Relaxed surfaces of VCu2Te2 (I-42d)

Miller indices refer to the conventional cell with roughly a = 5.9 Å, c = 11.8 Å. A slab's termination, or an adsorbate's site, needn't be the most stable one. Unless it was free, the lattice is the bulk crystal's, which may come from another functional.

A (100) slab (32 Cu, 32 Te and 16 V atoms), relaxed in r2SCAN+rVV10 with the first 32 atoms held:
80
Lattice="11.9012 0 0 -0.0769 11.988 0 0 0 26.552" pbc="T T F"
Te 6.106 0.011 11.769
Te 11.862 0.004 11.78
Te 3.112 3.002 11.763
V 5.99 2.997 11.795
Te 8.867 2.991 11.77
Te 6.068 6.005 11.769
V 8.946 5.974 11.774
Te 11.823 5.998 11.78
Te 3.073 8.996 11.763
V 5.952 8.991 11.795
Te 8.829 8.986 11.77
V 8.908 11.968 11.774
Cu 1.545 1.497 13.076
Cu 1.507 7.491 13.076
Cu 10.45 4.294 13.278
Cu 4.501 4.692 13.274
Cu 10.412 10.288 13.278
Cu 4.463 10.686 13.274
Cu 7.494 1.493 13.474
Cu 7.455 7.487 13.474
V 0.078 -0.001 14.792
Te 9.101 0.004 14.76
Te 0.156 3.008 14.766
V 3.034 2.976 14.771
Te 5.911 3.001 14.777
V 0.04 5.993 14.792
Te 2.917 5.988 14.767
Te 9.062 5.998 14.76
Te 0.117 9.002 14.766
V 2.996 8.97 14.771
Te 5.873 8.995 14.777
Te 2.878 11.982 14.767
Te 9.142 0.043 8.318
Te 5.747 2.857 8.29
Te 0.09 8.908 8.538
Te 0.146 3.126 8.646
Te 2.865 5.978 8.572
Te 2.728 11.896 8.691
Te 9.067 5.89 8.774
Te 5.765 9.103 8.778
V 0.01 5.977 8.939
V 2.942 9.032 8.918
V 0.064 0.315 9.024
V 2.908 2.779 8.959
Cu 6.85 6.908 9.35
Cu 5.092 4.918 9.564
Cu 7.394 1.404 9.66
Cu 9.922 2.043 9.698
Cu 7.562 4.048 9.73
Cu 10.026 10.146 9.702
Cu 4.786 1.089 9.908
Cu 7.446 10.707 9.888
Cu 4.445 7.239 10.195
Cu 10.377 7.721 10.202
Cu 1.263 10.347 10.438
Cu 1.588 4.558 10.464
Cu 7.649 4.382 16.094
Cu 7.419 10.516 16.074
Cu 10.499 1.729 16.341
Cu 4.586 1.24 16.353
Cu 1.54 4.701 16.648
Cu 4.244 7.102 16.62
Cu 10.984 8.013 16.838
Cu 1.4 10.071 16.81
Cu 10.918 4.124 16.865
Cu 1.623 7.395 16.851
Cu 3.871 10.916 16.976
Cu 2.181 0.88 17.165
V 9.023 6.18 17.538
V 6.024 3.088 17.64
V 6.024 8.89 17.608
V 8.958 11.915 17.61
Te 3.215 3.092 17.767
Te 11.776 11.901 17.777
Te 6.227 5.959 17.86
Te 8.836 9.05 17.898
Te 8.886 2.947 17.983
Te 6.105 11.976 17.966
Te 11.831 6.038 18.235
Te 3.21 8.856 18.243

A (110) slab (16 Cu, 16 Te and 8 V atoms), relaxed in r2SCAN+rVV10 with the first 20 atoms held:
40
Lattice="7.2747 0 0 -2.3975 6.9346 0 0 0 29.6732" pbc="T T F"
Cu 4.949 4.449 11.518
Te 4.779 1.791 11.651
V 2.433 3.457 11.672
Te 0.108 5.155 11.654
Cu 2.343 0.751 11.797
Cu 5.98 0.751 13.638
Te 1.141 1.791 13.784
V 6.07 3.457 13.763
Te 3.746 5.155 13.781
Cu 1.312 4.449 13.917
Cu 2.51 0.981 15.756
Te 4.944 1.688 15.892
Te -0.057 5.259 15.889
V 4.871 6.924 15.91
Cu 4.781 4.218 16.035
Cu 1.144 4.218 17.876
Te 1.307 1.688 18.019
Te 3.58 5.259 18.022
V 1.234 6.924 18.001
Cu 6.148 0.981 18.155
Te -0.118 5.413 7.138
Te 5.082 1.545 7.24
Cu 2.622 0.948 7.534
V 4.865 6.801 8.048
Cu 5.357 3.952 8.151
Cu 0.659 4.249 9.288
Cu 6.063 1.941 9.523
Te 3.451 5.012 9.521
V 1.468 6.927 9.534
Te 1.329 1.757 9.556
V 2.666 3.46 20.139
Te 0.13 5.225 20.118
Te 4.65 1.545 20.152
Cu 4.865 5.408 20.15
Cu 1.858 0.782 20.385
Cu 6.555 0.484 21.523
V 6.063 3.334 21.625
Cu 1.423 4.415 22.139
Te 3.883 5.012 22.433
Te 1.08 1.945 22.535

A (100) slab (32 Cu, 32 Te and 16 V atoms), relaxed in r2SCAN+rVV10 with the first 32 atoms held:
80
Lattice="11.9012 0 0 -0.0769 11.988 0 0 0 26.3499" pbc="T T F"
V 0.078 -0.001 11.795
Te 9.101 0.004 11.763
Te 0.156 3.008 11.769
V 3.034 2.976 11.774
Te 5.911 3.001 11.78
V 0.04 5.993 11.795
Te 2.917 5.988 11.77
Te 9.062 5.998 11.763
Te 0.117 9.002 11.769
V 2.996 8.97 11.774
Te 5.873 8.995 11.78
Te 2.878 11.982 11.77
Cu 7.496 4.493 13.076
Cu 7.457 10.487 13.076
Cu 4.538 1.296 13.278
Cu 10.49 1.695 13.274
Cu 4.499 7.29 13.278
Cu 10.452 7.689 13.274
Cu 1.543 4.489 13.474
Cu 1.505 10.483 13.474
Te -0.001 0.003 14.777
Te 6.145 0.01 14.766
Te 3.15 3.001 14.76
V 6.029 2.996 14.792
Te 8.906 2.99 14.767
Te -0.039 5.997 14.777
Te 6.106 6.004 14.766
V 8.985 5.972 14.771
Te 3.112 8.995 14.76
V 5.99 8.99 14.792
Te 8.867 8.984 14.767
V 8.946 11.966 14.771
Te 3.141 3.092 8.393
Te 3.103 9.086 8.393
Te 8.799 2.998 8.544
Te 11.75 5.88 8.501
Te 8.761 8.993 8.544
Te 11.711 11.874 8.501
Te 6.139 0.024 8.553
Te 6.101 6.018 8.553
V 5.969 2.958 8.891
V 8.889 5.921 8.908
V 5.931 8.952 8.891
V 8.85 11.915 8.908
Cu 2.044 5.084 9.522
Cu 2.006 11.078 9.522
Cu 3.948 1.037 9.59
Cu 3.909 7.031 9.59
Cu 10.86 1.909 9.674
Cu 10.822 7.903 9.674
Cu 1.473 1.601 9.801
Cu 1.434 7.596 9.801
Cu 10.455 4.273 10.216
Cu 4.519 4.707 10.19
Cu 10.416 10.267 10.216
Cu 4.481 10.701 10.19
Cu 7.554 1.557 10.464
Cu 7.516 7.551 10.464
Cu 1.631 1.45 16.071
Cu 1.592 7.444 16.071
Cu 7.55 1.535 16.529
Cu 7.512 7.529 16.529
Cu 10.287 4.075 16.602
Cu 10.249 10.069 16.602
Cu 5.027 4.922 16.778
Cu 4.988 10.916 16.778
Cu 7.701 4.235 17.074
Cu 7.663 10.229 17.074
V 3.076 3.089 17.54
V 3.038 9.083 17.54
V 0.137 5.907 17.617
V 0.099 11.901 17.617
Te 9.251 0.105 17.792
Te 9.213 6.099 17.792
Te 3.005 0.055 17.869
Te 5.848 2.809 17.932
Te 0.271 2.909 17.882
Te 2.967 6.049 17.869
Te 5.81 8.803 17.932
Te 0.233 8.903 17.882

A (112) slab (16 Cu, 16 Te and 8 V atoms, net moment 0.1 μB), relaxed in r2SCAN+rVV10 with the first 18 atoms held:
40
Lattice="7.2747 0 0 0 8.476 0 0 0 28.4292" pbc="T T F"
Te 1.1 2.126 12.413
Te 4.738 8.469 12.413
Te 4.903 4.234 12.516
Te 1.266 6.361 12.516
Cu 2.469 4.098 13.223
Cu 6.106 6.497 13.223
Cu 2.302 0.139 13.453
Cu 5.939 1.98 13.453
V 7.228 4.252 14.215
V 3.59 6.343 14.215
Te 2.299 4.231 15.88
Te 5.936 6.364 15.88
Te 6.102 2.123 15.984
Te 2.465 8.472 15.984
Cu 3.668 2.259 16.69
Cu 0.03 8.336 16.69
Cu 7.138 4.377 16.92
Cu 3.5 6.218 16.92
Te 7.138 4.018 8.705
Te 3.455 6.507 8.899
Te 3.752 1.952 8.974
Te 7.255 0.042 9.084
Cu 2.576 4.163 9.24
Cu 1.283 2.208 9.817
V 0.916 6.172 9.829
Cu 4.959 4.618 9.97
Cu 5.519 7.09 10.38
V 2.495 0.032 10.685
V 5.963 2.063 10.673
V 1.201 2.048 17.512
V 4.785 0.052 17.644
V 2.146 4.397 18.561
Cu 4.774 4.412 18.614
Te 7.208 0.286 19.447
Te 3.555 2.23 19.407
Cu 1.144 6.625 19.359
Te 3.643 6.568 19.539
Te 7 4.584 19.776
Cu 1.047 2.481 20.018
Cu 4.837 0.217 20.189

A (112) slab (16 Cu, 16 Te and 8 V atoms, net moment 1.5 μB), relaxed in r2SCAN+rVV10 with the first 18 atoms held:
40
Lattice="7.2747 0 0 0 8.476 0 0 0 28.4292" pbc="T T F"
Te 1.1 2.126 12.413
Te 4.738 8.469 12.413
Te 4.903 4.234 12.516
Te 1.266 6.361 12.516
Cu 2.469 4.098 13.223
Cu 6.106 6.497 13.223
Cu 2.302 0.139 13.453
Cu 5.939 1.98 13.453
V 7.228 4.252 14.215
V 3.59 6.343 14.215
Te 2.299 4.231 15.88
Te 5.936 6.364 15.88
Te 6.102 2.123 15.984
Te 2.465 8.472 15.984
Cu 3.668 2.259 16.69
Cu 0.03 8.336 16.69
Cu 7.138 4.377 16.92
Cu 3.5 6.218 16.92
Te 7.134 4.019 8.705
Te 3.459 6.514 8.892
Te 3.752 1.962 8.975
Te 7.259 0.049 9.083
Cu 2.572 4.172 9.242
Cu 1.284 2.215 9.818
V 0.916 6.175 9.824
Cu 4.955 4.62 9.967
Cu 5.517 7.101 10.369
V 2.501 0.036 10.682
V 5.966 2.069 10.671
V 1.237 2.006 17.482
V 4.788 0.076 17.648
Cu 4.774 4.526 18.537
V 2.116 4.57 18.588
Te 3.501 2.352 19.367
Cu 1.143 6.797 19.357
Te 7.158 0.413 19.49
Te 3.649 6.691 19.57
Te 6.971 4.753 19.747
Cu 0.977 2.626 19.959
Cu 4.784 0.375 20.196

A (001) slab (16 Cu, 16 Te and 8 V atoms), relaxed in r2SCAN+rVV10 with the first 16 atoms held:
40
Lattice="8.478 0 0 0 8.476 0 0 0 26.4652" pbc="T T F"
Te 6.253 2.126 11.649
Te 2.014 6.364 11.649
V 8.358 0.014 11.747
V 4.119 4.252 11.747
Te 2.024 2.123 11.844
Te 6.263 6.361 11.844
Cu 6.093 0.139 13.23
Cu 6.378 4.098 13.235
Cu 1.854 4.377 13.23
Cu 2.139 8.336 13.235
Te 4.106 4.231 14.624
Te 8.345 8.469 14.624
V 1.972 2.105 14.722
V 6.211 6.343 14.722
Te 8.356 4.234 14.819
Te 4.117 8.472 14.819
Te 8.477 4.221 8.48
Te 4.06 8.473 8.49
Te 0.132 0.098 8.841
V 6.274 2.093 8.843
Te 3.961 4.093 8.826
V 2.039 6.31 8.86
Cu 6.332 7.654 9.126
Cu 6.219 5.047 9.161
Cu 8.176 6.198 10.172
Cu 4.369 6.509 10.165
Cu 3.992 1.83 10.277
Cu 0.062 2.408 10.278
Cu 4.268 2.267 16.254
Cu 3.895 6.17 16.278
Cu 8.139 1.991 16.391
Cu 0.081 6.393 16.356
V 6.198 4.111 16.484
Cu 1.992 4.532 16.467
Cu 1.214 0.064 16.871
V 4.074 0.037 17.598
Te 6.195 6.561 17.577
Te 2.059 2.247 17.732
Te 6.158 1.95 18.025
Te 2.065 6.501 18.091
